Relaxed structures: amorphous SiO2/HfO2 with an oxide layer of 50% Tc and 50% Ti

Each slab has the added oxide between SiO2 below and HfO2 above. Learned potentials melted, quenched and relaxed it. DFT then relaxed only its middle, for up to 12 steps.

A slab (Hf24O118Si24Tc4Ti4), relaxed in r2SCAN:
174
Lattice="10.5 0 0 0 10.5 0 0 0 31" pbc="T T F"
O 7.008 1.477 5.443
O 7.602 4.289 5.476
O 7.91 9.407 5.528
O 3.692 1.853 5.643
O 3.615 4.779 5.744
O 8.846 6.849 5.701
O 2.352 7.379 5.819
O 5.194 10.15 5.847
O 0.074 8.82 6.051
O 2.514 9.981 6.145
Si 6.789 10.482 6.087
Si 7.038 2.917 6.213
Si 7.943 5.652 6.348
Si 9.007 8.393 6.254
Si 3.836 0.393 6.397
Si 3.943 3.288 6.398
Si 1.629 8.667 6.54
Si 2.973 6.073 6.566
O 6.534 6.389 6.661
O 5.534 3.272 6.753
O 1.665 5.462 7.317
O 8.116 2.613 7.379
O 2.869 3.189 7.627
O 4.109 6.675 7.572
O 8.678 5.124 7.712
O 6.96 10.434 7.708
O 0.127 3.354 7.931
O 8.649 8.45 7.853
O 3.984 0.674 8.003
Si 5.672 6.67 7.992
Si 1.584 4.051 8.095
Si 9.042 3.619 8.227
O 1.655 8.47 8.166
Si 7.398 9.168 8.628
O 6.181 8.06 8.688
O 5.913 5.393 8.96
O 2.005 0.257 9.52
Si 3.633 0.396 9.515
O 1.868 4.429 9.639
Si 1.331 9.271 9.609
O 8.821 3.566 9.842
O 7.758 9.517 10.139
O 10.289 9.469 10.054
O 4.229 9.505 10.19
O 4.232 1.572 10.45
Si 6.105 5.578 10.54
O 10.385 6.047 10.503
O 7.499 6.413 10.601
Si 1.105 5.008 10.919
O 4.742 6.376 10.916
O 2.011 8.646 10.968
Si 9.048 9.304 11.096
Si 8.966 6.354 11.295
Si 9.241 3.626 11.435
O 6.099 4.271 11.517
O 0.366 3.71 11.591
Si 3.458 9.105 11.602
O 2.218 5.752 11.836
O 9.143 7.864 11.846
O 6.309 0.868 12.018
Si 4.721 1.234 11.969
O 8.533 2.397 12.136
O 8.783 5.012 12.196
Si 3.71 6.295 12.158
O 8.821 10.37 12.283
O 3.77 10.475 12.475
O 3.736 7.862 12.621
Si 7.795 1.069 12.669
O 4.489 2.588 12.833
Si 5.342 3.972 12.949
O 4.371 5.26 13.231
O 6.38 3.776 14.171
O 7.596 1.239 14.258
O 10.016 6.359 14.479
O 6.048 9.439 14.784
Ti 7.291 2.707 15.335
O 8.866 3.443 15.523
O 6.416 6.473 15.471
O 8.92 8.542 15.646
O 4.479 4.644 15.91
Tc 9.802 7.15 15.93
Tc 5.758 10.025 16.315
O 4.129 0.115 16.4
O 3.951 7.417 16.414
O 9.462 0.522 16.493
Tc 5.12 6.084 16.453
O 0.876 7.508 16.614
O 6.736 0.976 16.706
O 8.93 6.124 17.084
O 6.966 3.349 17.215
O 0.45 3.944 17.277
Hf 8.999 4.053 17.43
O 6.08 8.825 17.455
O 2.986 2.368 17.631
O 2.676 5.494 17.712
Hf 2.491 7.51 17.99
O 2.526 9.465 17.981
Tc 9.773 0.586 18.123
O 5.702 5.897 18.113
Ti 3.19 0.672 18.203
O 0.879 1.147 18.25
Ti 2.034 3.899 18.15
O 8.904 2.245 18.488
O 10.043 9.338 18.457
Hf 6.731 1.932 18.73
O 5.028 0.747 18.919
O 8.027 0.244 19.204
O 8.886 4.597 19.551
O 3.756 7.139 19.647
O 1.101 7.385 19.614
O 6.35 3.725 19.848
O 3.582 3.953 19.8
O 1.066 4.199 19.781
Hf 4.967 5.345 19.987
O 2.864 0.519 20.076
O 9.051 7.468 20.097
Hf 10.374 5.776 20.304
Ti 10.329 8.882 20.321
O 10.287 0.295 20.559
O 6.523 1.499 20.882
Hf 4.822 0.379 20.993
Hf 7.83 4.062 21.227
O 6.571 5.93 21.17
O 6.559 9.376 21.247
Hf 8.207 0.468 21.271
Hf 2.362 3.954 21.401
Hf 2.652 7.447 21.353
Hf 7.543 7.671 21.462
Hf 1.649 0.586 21.624
O 1.228 8.966 21.558
O 1.354 5.804 21.702
O 8.826 2.336 21.805
O 1.174 2.417 21.801
O 3.899 5.675 21.82
O 3.907 1.969 21.905
O 9.105 5.59 21.895
O 9.074 9.12 21.892
O 3.862 9.197 21.857
O 2.639 0.45 23.506
O 7.888 0.433 23.505
O 2.639 3.944 23.499
O 7.889 3.934 23.5
O 7.888 7.436 23.503
O 2.638 7.452 23.503
O 5.168 0.441 23.699
O 10.418 0.443 23.701
O 5.168 3.941 23.695
O 10.418 3.941 23.701
O 5.168 7.444 23.697
O 10.416 7.446 23.703
Hf 4.053 2.192 23.984
Hf 9.304 2.19 23.987
Hf 4.056 5.693 23.981
Hf 9.306 5.69 23.986
Hf 4.051 9.193 23.988
Hf 9.302 9.193 23.99
Hf 1.389 0.446 25.093
Hf 6.637 0.436 25.09
Hf 1.393 3.943 25.088
Hf 6.641 3.936 25.085
Hf 1.39 7.446 25.09
Hf 6.639 7.436 25.088
O 0.243 2.195 25.517
O 2.686 2.199 25.461
O 5.492 2.189 25.512
O 7.933 2.184 25.458
O 0.248 5.695 25.512
O 2.689 5.696 25.453
O 5.495 5.689 25.509
O 7.938 5.68 25.458
O 0.241 9.198 25.519
O 2.684 9.197 25.463
O 5.491 9.189 25.516
O 7.933 9.181 25.464

A slab (Hf24O118Si24Tc4Ti4), relaxed in r2SCAN:
174
Lattice="10.5 0 0 0 10.5 0 0 0 31" pbc="T T F"
O 0.666 5.363 5.328
O 9.705 2.914 5.41
O 2.442 7.147 5.698
O 10.183 0.298 5.837
O 4.953 0.424 5.769
O 7.594 1.298 5.848
O 0.193 8.203 5.935
O 2.316 9.972 5.935
Si 10.303 4.247 6.144
Si 9.18 1.547 6.187
O 4.221 5.457 6.177
Si 0.956 6.766 6.152
O 5.508 2.968 6.304
O 6.653 5.391 6.442
O 4.506 8.368 6.397
Si 0.749 9.684 6.401
Si 6.073 1.426 6.451
Si 3.874 9.891 6.472
O 9.153 5.271 6.603
Si 3.725 6.947 6.634
Si 5.353 4.503 6.821
Si 7.882 5.614 7.447
O 0.578 3.699 7.465
O 9.308 1.839 7.785
O 0.909 6.389 7.751
O 6.154 0.969 8.017
O 0.769 9.697 8.034
O 3.804 10.355 8.036
O 7.91 7.113 8.098
O 3.369 6.848 8.23
O 5.13 4.514 8.442
Si 10.492 2.656 8.561
O 7.689 4.542 8.668
O 1.204 1.643 8.939
Si 2.011 6.292 8.937
Si 4.909 0.551 8.986
O 7.989 9.471 9.175
Si 0.951 0.088 9.362
O 4.554 2.09 9.546
Si 7.711 7.909 9.507
Si 8.008 3.262 9.689
O 2.082 4.822 9.66
O 7.901 1.626 9.822
O 9.67 3.389 9.788
Si 5.183 3.587 9.807
O 1.503 7.282 10.124
O 10.084 0.102 10.204
Si 8.477 0.166 10.177
O 6.263 7.757 10.25
O 2.131 9.877 10.179
O 5.253 10.127 10.222
O 6.642 3.546 10.545
O 8.76 7.323 10.632
O 4.328 4.444 10.891
O 3.753 8.033 11.012
Si 2.203 8.469 10.981
Si 5.206 8.726 11.045
Si 2.747 4.293 11.053
O 2.44 2.823 11.544
O 7.98 10.293 11.645
Si 8.579 6.977 12.197
O 1.45 0.714 12.319
O 2.137 5.273 12.278
O 7.619 5.684 12.405
O 1.478 8.63 12.427
O 5.484 9.028 12.593
O 10.091 6.491 12.733
Si 2.609 1.753 12.797
O 4.104 1.105 12.959
O 8.134 8.174 13.141
Si 8.318 9.816 13.155
Si 1.01 9.979 13.277
O 10.353 3.835 13.374
Tc 0.707 5.251 13.383
O 4.857 5.761 13.472
O 9.89 10.015 13.476
Tc 6.403 5.158 13.741
O 6.349 3.481 13.831
Ti 5.344 10.427 13.788
O 7.212 0.045 14.063
O 2.108 2.473 14.152
O 1.798 10.234 14.639
O 1.128 5.626 14.934
O 6.974 5.769 15.187
O 4.719 9.876 15.309
Ti 1.535 1.436 15.674
O 0.12 0.549 16.35
O 0.737 3.122 16.431
O 3 1.091 16.682
O 7.637 3.348 16.811
O 0.667 7.838 16.907
Ti 3.805 9.688 16.976
O 3.617 7.945 17.136
Ti 0.294 9.525 17.378
O 5.087 2.94 17.571
O 9.504 4.796 17.762
Tc 6.577 3.79 18.029
O 6.328 5.443 17.965
Tc 0.104 3.564 18.056
Hf 2.079 7.15 18.242
O 2.019 9.721 18.208
O 1.468 5.255 18.299
O 4.801 10.454 18.293
O 9.676 2.205 18.421
Hf 3.626 1.856 18.526
O 1.955 2.793 18.611
O 9.545 9.599 18.605
O 7.151 3.354 19.621
O 3.359 6.211 19.656
O 0.969 7.906 19.831
O 7.218 0.703 19.967
O 4.011 3.357 19.965
O 0.279 3.803 20.072
Hf 2.291 4.509 20.071
O 3.838 8.71 20.133
O 7.213 8.664 20.14
O 3.367 0.811 20.314
Hf 1.991 9.723 20.324
Hf 5.57 9.909 20.35
Hf 8.837 10.054 20.394
O 0.515 0.535 20.62
O 9.021 6.262 21.291
O 5.619 6.223 21.375
Hf 7.268 2.226 21.504
Hf 3.885 7.163 21.455
Hf 0.055 2.345 21.55
Hf 0.264 7.109 21.612
Hf 7.294 7.23 21.577
O 5.541 0.904 21.726
Hf 4.03 2.261 21.67
O 1.914 5.916 21.65
O 8.919 1.041 21.774
O 2.067 3.119 21.907
O 9.177 8.734 21.954
O 5.616 3.411 22.095
O 8.931 3.452 22.053
O 1.974 8.696 22.056
O 5.501 8.694 22.055
O 3.78 2.249 23.682
O 0.277 2.252 23.686
O 7.279 2.253 23.681
O 0.286 7.502 23.668
O 3.78 7.5 23.679
O 7.279 7.503 23.672
O 0.285 4.777 23.871
O 3.783 4.777 23.872
O 7.283 4.78 23.869
O 0.284 10.032 23.865
O 3.785 10.028 23.878
O 7.282 10.03 23.872
Hf 2.034 3.661 24.165
Hf 5.533 3.663 24.16
Hf 9.032 3.665 24.166
Hf 2.032 8.914 24.157
Hf 5.533 8.915 24.162
Hf 9.033 8.918 24.151
Hf 0.282 0.997 25.266
Hf 3.784 1 25.267
Hf 7.283 1.001 25.265
Hf 3.784 6.248 25.262
Hf 0.286 6.254 25.255
Hf 7.284 6.253 25.257
O 2.032 2.293 25.641
O 5.531 2.294 25.636
O 9.026 2.297 25.643
O 2.027 7.546 25.632
O 5.536 7.543 25.634
O 9.034 7.548 25.622
O 2.035 5.103 25.687
O 5.534 5.101 25.685
O 9.035 5.108 25.685
O 2.029 10.351 25.686
O 5.535 10.351 25.693
O 9.035 10.353 25.683

A slab (Hf24O118Si24Tc4Ti4), relaxed in r2SCAN:
174
Lattice="10.5 0 0 0 10.5 0 0 0 31" pbc="T T F"
O 9.567 7.525 5.341
O 6.724 8.22 5.319
O 1.742 6.793 5.796
O 4.538 7.1 5.84
Si 8.147 7.855 6.109
Si 0.199 6.823 6.319
Si 5.357 8.448 6.258
O 7.968 3.675 6.489
O 10.166 5.298 6.568
Si 3.17 6.574 6.569
O 4.016 9.436 6.6
O 6.979 1.038 6.782
O 5.403 3.307 6.769
O 3.407 5.007 6.82
O 8.493 9.266 6.891
O 7.877 6.436 6.953
Si 6.842 2.643 7.117
Si 8.683 5.002 7.175
O 6.141 8.973 7.615
Si 7.304 10.127 7.602
Si 4.506 4.257 7.736
O 0.11 7.643 7.721
O 3.148 7.397 7.973
Si 3.329 9.028 8.048
O 1.824 9.548 8.298
O 5.345 5.358 8.649
O 6.963 2.756 8.727
O 3.683 3.305 8.747
O 8.854 4.557 8.748
Si 0.592 8.653 8.885
O 7.638 0.006 9.129
O 9.391 1.949 9.374
O 4.172 9.455 9.364
O 10.077 9.801 9.368
Si 8.335 3.192 9.472
Si 9.044 0.403 9.853
Si 5.629 5.834 10.139
O 0.932 7.658 10.111
O 2.475 5.434 10.225
Si 3.405 4.06 10.264
O 7.231 5.854 10.261
O 5.292 7.359 10.372
Si 4.42 8.665 10.762
O 4.795 4.661 10.946
O 7.994 3.525 11.03
Si 2.008 6.822 10.982
O 2.723 2.967 11.225
Si 8.061 5.111 11.397
O 3.129 7.907 11.393
O 9.041 0.287 11.491
O 9.635 5.445 11.452
O 2.955 0.246 11.569
O 5.373 9.5 11.786
Si 2.33 1.595 12.001
O 0.702 1.634 12.19
O 1.307 6.413 12.405
Si 9.899 0.884 12.738
O 7.361 5.681 12.757
Si 10.28 6.128 12.773
O 9.313 7.403 13.118
O 8.848 2.085 13.267
Si 5.87 9.528 13.307
O 6.679 0.481 13.612
O 2.862 1.865 13.591
O 6.33 3.144 13.578
Si 7.809 6.998 13.635
O 6.896 8.306 13.597
O 3.988 5.943 13.878
O 10.09 5.112 14.044
O 10.104 0.013 14.075
Tc 7.385 2.103 14.303
O 4.605 9.297 14.274
O 2.163 3.958 15.026
Tc 2.919 5.626 15.137
O 7.918 6.305 15.104
O 1.653 6.761 15.169
O 2.023 9.59 15.158
Tc 3.144 2.312 15.317
O 4.635 3.071 15.301
O 8.328 3.608 15.344
Si 8.992 5.076 15.252
Si 3.605 9.562 15.52
O 9.989 8.354 15.765
Ti 0.4 10.251 15.756
O 4.077 0.636 15.885
O 1.473 1.409 15.915
O 7.013 1.578 15.917
O 3.754 5.669 16.585
O 9.824 5.675 16.59
O 3.831 8.553 16.738
O 9.698 0.81 16.969
Tc 10.404 7.353 17.129
O 3.145 2.639 17.237
O 1.452 6.967 17.742
O 0.701 9.267 17.695
Hf 7.965 1.355 17.879
O 6.343 0.055 17.975
Hf 4.63 1.282 17.957
Hf 1.292 1.863 17.994
O 6.234 2.76 18.143
O 0.022 3.36 18.169
O 3.034 0.134 18.312
O 9.351 7.723 18.433
Hf 2.981 8.481 18.58
O 6.146 5.642 19.025
O 3.456 6.444 19.339
O 8.378 2.618 19.381
Ti 6.666 3.962 19.55
O 8.37 0.043 19.55
O 0.723 0.759 19.56
O 2.169 2.812 19.587
O 4.652 8.654 19.739
Hf 10.291 9.497 19.737
Ti 10.034 4.093 19.776
O 8.476 5.089 19.815
O 4.981 1.016 19.904
O 1.092 5.255 19.9
Hf 6.311 9.833 19.97
O 4.682 3.95 20.122
O 1.591 8.5 20.142
Ti 2.895 4.511 20.262
Hf 5.19 6.674 20.376
O 6.966 7.969 20.456
O 9.811 8.019 21.037
Hf 8.404 1.593 21.226
O 6.677 2.882 21.218
O 10.13 2.915 21.201
Hf 1.441 1.716 21.29
Hf 8.293 6.612 21.255
Hf 1.14 6.821 21.262
Hf 4.641 2.248 21.441
O 6.771 0.266 21.688
O 10.08 0.328 21.688
O 3.081 0.669 21.739
O 6.517 5.697 21.709
O 2.97 5.833 21.691
O 2.883 3.276 21.778
O 10.051 5.632 21.797
O 1.303 1.609 23.38
O 4.815 1.61 23.377
O 8.308 1.616 23.377
O 1.311 6.859 23.372
O 4.806 6.861 23.374
O 8.307 6.864 23.371
O 1.309 4.329 23.568
O 4.808 4.331 23.564
O 8.308 4.336 23.572
O 1.306 9.581 23.569
O 4.807 9.583 23.573
O 8.307 9.586 23.568
Hf 3.057 0.195 23.86
Hf 6.557 0.202 23.861
Hf 10.057 0.201 23.861
Hf 3.058 5.447 23.855
Hf 6.557 5.45 23.854
Hf 10.059 5.448 23.855
Hf 1.307 2.862 24.962
Hf 4.809 2.864 24.959
Hf 8.307 2.863 24.963
Hf 1.306 8.109 24.958
Hf 4.806 8.11 24.96
Hf 8.306 8.114 24.956
O 3.06 1.567 25.329
O 6.561 1.569 25.337
O 10.055 1.568 25.337
O 3.058 6.815 25.33
O 6.556 6.818 25.329
O 10.059 6.817 25.326
O 3.058 4.009 25.385
O 6.555 4.012 25.383
O 10.059 4.011 25.386
O 3.054 9.257 25.388
O 6.557 9.259 25.386
O 10.055 9.259 25.385

A slab (Hf24O118Si24Tc4Ti4), relaxed in r2SCAN:
174
Lattice="10.5 0 0 0 10.5 0 0 0 31" pbc="T T F"
O 8.241 4.316 5.347
O 5.349 4.508 5.479
O 0.232 5.026 5.466
O 10.277 2.437 5.868
O 2.716 5.594 5.88
O 0.695 7.567 5.936
Si 9.689 3.949 6.052
O 0.072 10.287 6.115
Si 6.854 4.629 6.161
O 8.18 1.117 6.309
Si 1.188 6.043 6.284
O 2.595 9.152 6.295
Si 3.985 4.705 6.405
O 5.634 1.477 6.528
O 3.477 3.138 6.643
Si 0.996 9.025 6.603
Si 9.772 1.103 6.666
O 6.851 6.189 6.671
O 5.046 8.304 7.108
Si 7.044 1.832 7.223
Si 4.295 1.884 7.34
O 6.988 3.467 7.313
Si 3.743 9.258 7.444
Si 5.669 6.847 7.611
O 3.729 0.395 7.658
O 9.613 4.097 7.679
O 4.532 5.652 7.655
O 0.929 5.877 7.894
O 0.747 9.041 8.214
O 9.845 1.242 8.318
O 7.288 1.22 8.719
O 4.702 2.615 8.725
Si 10.188 5.199 8.718
O 3.22 8.6 8.838
O 8.946 6.193 9.002
O 6.398 7.083 9.036
Si 8.708 0.8 9.347
Si 1.757 8.994 9.469
O 8.788 9.745 9.805
Si 7.624 6.458 9.986
Si 4.655 1.994 10.223
O 0.316 4.788 10.158
O 1.368 7.756 10.402
O 1.541 10.357 10.374
O 5.163 0.632 10.642
O 8.996 1.782 10.565
O 7.511 5.053 10.936
O 7.67 7.705 11.044
O 3.906 3.055 11.168
Si 8.527 9.057 11.269
Si 0.552 4.928 11.768
Si 0.858 7.894 11.925
Si 1.362 0.164 11.996
O 9.84 8.421 11.957
Si 8.887 1.287 12.089
O 1.599 3.785 12.181
O 8.069 10.353 12.187
Si 8.085 4.283 12.316
O 2.469 1.258 12.4
Si 2.866 2.824 12.421
O 1.03 6.362 12.411
O 10.434 0.852 12.454
O 9.631 4.682 12.477
O 1.625 9.16 12.645
O 8.114 2.631 12.659
O 5.403 9.83 13.425
O 7.239 4.886 13.567
O 3.562 3.195 13.818
O 1.457 0.247 14.831
Tc 5.417 9.469 15.052
Si 7.176 4.584 15.157
O 5.175 7.818 15.191
O 0.748 4.713 15.441
Ti 4.216 3.353 15.504
O 6.053 3.457 15.479
O 8.648 3.925 15.621
O 2.28 8.278 15.613
O 6.959 10.004 15.733
O 10.093 9.026 15.807
O 4.138 10.406 15.828
Tc 1.349 9.596 16.027
O 6.993 5.862 16.096
O 0.133 2.335 16.443
Tc 10.25 3.955 16.542
O 3.48 4.602 16.509
O 3.561 2.168 16.742
O 9.581 6.434 16.807
Si 9.666 8.016 17.057
O 2.005 10.377 17.442
O 8.217 1.111 17.622
O 8.163 8.363 17.599
O 5.4 9.272 17.822
Ti 7.127 10.067 17.769
Ti 2.813 3.527 17.945
Hf 7.829 6 17.894
Hf 4.039 0.463 17.967
O 1.062 4.221 18.017
O 0.34 8.401 18.091
O 5.824 1.378 18.166
O 9.119 4.276 18.16
Ti 7.279 2.496 18.36
O 6.562 4.356 18.389
O 2.989 1.97 19.2
O 3.601 4.389 19.269
O 6.631 6.744 19.433
O 0.09 2.326 19.519
O 6.981 9.819 19.628
O 9.217 6.516 19.66
O 3.953 9.877 19.705
Hf 0.011 4.76 19.939
O 1.198 6.383 19.865
O 9.504 10.143 19.949
O 7.994 2.55 19.989
Hf 5.4 5.065 19.957
O 4.151 6.756 20.011
Hf 5.408 8.428 20.011
O 1.332 10.094 20.007
Hf 0.257 8.179 20.115
Tc 0.188 0.966 20.524
O 5.345 3.037 20.595
Hf 3.32 2.929 21.075
O 1.668 4.279 21.076
Hf 2.671 6.254 21.297
Hf 8.052 6.538 21.367
Hf 2.932 9.946 21.423
Hf 7.936 9.962 21.402
O 6.8 4.976 21.475
O 1.763 8.147 21.496
O 6.862 8.222 21.555
O 1.479 1.375 21.654
Hf 7.022 2.832 21.667
O 9.505 4.918 21.709
O 9.45 1.158 21.841
O 4.104 4.816 21.83
O 9.45 8.226 21.761
O 4.315 8.52 21.833
O 6.768 0.945 21.928
O 3.973 1.177 21.884
O 3.006 2.993 23.488
O 8.255 2.986 23.488
O 3.005 6.488 23.488
O 8.255 6.49 23.488
O 3.004 9.986 23.487
O 8.254 9.989 23.489
O 0.285 2.987 23.684
O 5.534 2.988 23.686
O 0.283 6.484 23.685
O 5.534 6.489 23.683
O 0.281 9.986 23.684
O 5.535 9.989 23.685
Hf 4.422 1.237 23.969
Hf 9.67 1.238 23.971
Hf 4.42 4.739 23.971
Hf 9.67 4.735 23.971
Hf 4.42 8.239 23.97
Hf 9.669 8.235 23.97
Hf 1.758 2.987 25.074
Hf 7.008 2.987 25.075
Hf 1.757 6.485 25.074
Hf 7.006 6.488 25.073
Hf 1.756 9.986 25.071
Hf 7.008 9.988 25.075
O 3.054 1.239 25.439
O 8.305 1.241 25.446
O 3.054 4.74 25.446
O 8.302 4.738 25.443
O 3.055 8.237 25.445
O 8.305 8.238 25.446
O 0.613 1.237 25.497
O 5.862 1.237 25.5
O 0.611 4.735 25.501
O 5.861 4.739 25.498
O 0.613 8.236 25.495
O 5.863 8.24 25.497

A slab (Hf24O118Si24Tc4Ti4), relaxed in r2SCAN:
174
Lattice="10.5 0 0 0 10.5 0 0 0 31" pbc="T T F"
O 6.974 1.133 5.447
O 4.211 0.313 5.627
O 9.504 0.503 5.637
O 8.792 3.213 5.636
O 1.548 0.157 5.671
Si 8.408 1.641 6.035
O 10.424 8.464 6.164
Si 5.689 0.572 6.297
Si 2.854 0.858 6.343
O 9.564 5.928 6.285
Si 0.152 10.073 6.33
O 3.076 2.492 6.418
Si 8.686 4.574 6.582
O 7.142 5.053 6.563
O 6.045 9.573 6.792
Si 9.586 7.378 7.062
O 4.683 4.481 7.18
O 8.088 7.968 7.161
O 5.433 1.809 7.334
Si 4.251 2.934 7.479
Si 5.97 5.375 7.627
O 8.391 1.663 7.67
O 5.741 6.997 7.706
Si 6.633 8.383 7.704
O 2.651 0.529 7.953
O 0.504 2.255 8.008
O 0.215 10.229 7.966
O 9.149 4.119 8.075
Si 9.465 2.589 8.472
Si 1.196 0.878 8.587
O 10.138 7.206 8.595
O 3.826 2.789 9.019
O 6.43 4.784 9.063
O 6.766 9.087 9.146
O 3.818 8.274 9.639
Si 10.398 8.034 9.981
O 9.322 2.236 10.064
O 1.36 8.761 10.092
O 1.089 1.008 10.179
O 9.173 9.099 10.16
Si 5.916 5.161 10.518
Si 4.118 3.061 10.558
Si 7.599 9.275 10.556
O 5.761 6.709 10.746
O 4.399 4.637 10.756
O 5.503 2.32 10.979
Tc 3.085 8.854 11.01
Si 10.388 1.593 11.113
O 3.219 10.482 11.051
O 10.448 6.971 11.251
O 7.113 0.109 11.378
O 2.902 2.74 11.522
O 6.938 4.451 11.561
O 7.364 8.208 11.776
O 9.945 0.357 12.035
O 0.429 2.73 12.135
Si 6.432 3.031 12.106
Si 5.936 7.543 12.114
O 4.623 8.525 12.104
O 2.119 8.007 12.425
O 7.614 2.175 12.746
Si 0.605 7.405 12.681
Si 1.915 2.747 12.779
Si 7.041 0.59 13
O 5.305 3.413 13.297
O 10.136 8.528 13.325
Si 9.711 10.068 13.422
O 6.084 6.729 13.49
O 2.229 1.414 13.654
O 2.042 3.958 13.808
O 0.75 6.222 13.775
O 8.164 10.241 13.843
O 5.702 0.862 13.912
O 3.337 6.125 14.385
Si 1.913 5.381 14.548
O 0.114 0.219 14.609
Si 1.629 0.642 14.911
Tc 5.67 2.546 15.042
Hf 5.085 6.384 15.162
O 2.585 9.932 15.335
O 5.893 4.239 15.562
O 9.869 2.889 15.662
O 7.06 1.898 15.824
O 4.221 2.106 15.928
O 4.816 8.195 15.857
O 9.326 5.656 16.066
O 1.646 5.16 16.151
O 1.507 1.63 16.28
O 9.097 8.31 16.586
Ti 3.51 9.083 16.666
O 4.396 5.613 16.952
O 6.838 6.551 16.998
O 9.562 0.617 17.1
Tc 10.204 2.147 17.127
Tc 8.631 6.782 17.077
O 2.663 7.688 17.532
O 4.552 10.437 17.575
Hf 3.027 1.518 17.796
Hf 2.586 5.556 17.871
O 2.075 10.185 18.072
O 9.108 3.043 18.232
O 6.276 3.978 18.436
Ti 5.67 5.67 18.387
O 1 2.339 18.574
O 3.332 3.392 18.588
O 9.13 6.492 18.703
O 6.631 8.938 19.03
O 6.727 1.263 19.108
Ti 7.465 2.874 19.212
O 1.297 6.515 19.215
Ti 5.588 10.365 19.151
O 4.071 5.981 19.298
Hf 1.722 8.652 19.27
O 3.717 1.067 19.727
O 6.652 6.305 19.847
O 10.284 8.573 20.063
O 3.327 8.339 20.373
Hf 0.532 2.979 20.543
O 9.979 4.601 20.595
Hf 3.654 3.08 20.733
Hf 10.279 6.522 20.659
O 7.519 3.544 20.839
O 2.218 4.498 20.817
O 9.792 1.48 20.909
Hf 6.804 8.361 20.97
O 5.353 9.828 20.989
O 1.586 10.048 21.003
Hf 3.33 6.352 21.118
O 4.843 4.609 21.363
O 8.206 9.648 21.422
Hf 3.477 0.009 21.48
Hf 10.082 10.074 21.464
O 1.987 2.038 21.64
Hf 6.707 5.198 21.551
O 8.357 6.841 21.688
O 4.746 1.761 21.83
O 1.441 6.967 21.779
O 5.238 7.087 21.801
O 3.291 3.399 23.361
O 6.802 3.397 23.364
O 10.299 3.399 23.364
O 3.295 8.647 23.356
O 6.803 8.647 23.358
O 10.297 8.648 23.357
O 3.293 0.87 23.556
O 6.799 0.869 23.553
O 10.296 0.871 23.558
O 3.297 6.119 23.556
O 6.795 6.117 23.552
O 10.294 6.118 23.557
Hf 1.545 1.986 23.847
Hf 5.046 1.984 23.84
Hf 8.547 1.988 23.845
Hf 1.545 7.233 23.838
Hf 5.047 7.234 23.841
Hf 8.546 7.235 23.839
Hf 3.294 4.647 24.948
Hf 6.795 4.65 24.947
Hf 10.295 4.648 24.95
Hf 3.294 9.895 24.943
Hf 6.798 9.898 24.943
Hf 10.295 9.895 24.944
O 1.547 3.352 25.324
O 5.043 3.352 25.312
O 8.55 3.353 25.322
O 1.548 8.598 25.313
O 5.047 8.602 25.311
O 8.549 8.601 25.314
O 1.544 0.541 25.373
O 5.046 0.543 25.365
O 8.545 0.545 25.372
O 1.544 5.795 25.371
O 5.047 5.795 25.374
O 8.542 5.796 25.37
